Relaxed crystal structures

Ac2AuO2 (I4/mmm), relaxed in r2SCAN:
{"group": "I4/mmm", "cell": {"a": 4.198, "c": 13.362}, "sites": [["Au", "2a", 0, 0, 0], ["Ac", "4e", 0, 0, 0.3467], ["O", "4d", 0, 0.5, 0.25]]}

Sc3AuO (I4/mcm), relaxed in r2SCAN:
{"group": "I4/mcm", "cell": {"a": 6.121, "c": 8.853}, "sites": [["Sc", "4a", 0, 0, 0.25], ["Sc", "8h", 0.1991, 0.6991, 0], ["Au", "4b", 0, 0.5, 0.25], ["O", "4c", 0, 0, 0]]}

Sc3AuO (Imma), relaxed in r2SCAN:
{"group": "Imma", "cell": {"a": 6.177, "b": 8.692, "c": 6.195}, "sites": [["Sc", "4e", 0, 0.25, 0.0736], ["Sc", "8g", 0.25, 0.5387, 0.25], ["Au", "4e", 0, 0.25, 0.5059], ["O", "4a", 0, 0, 0]]}
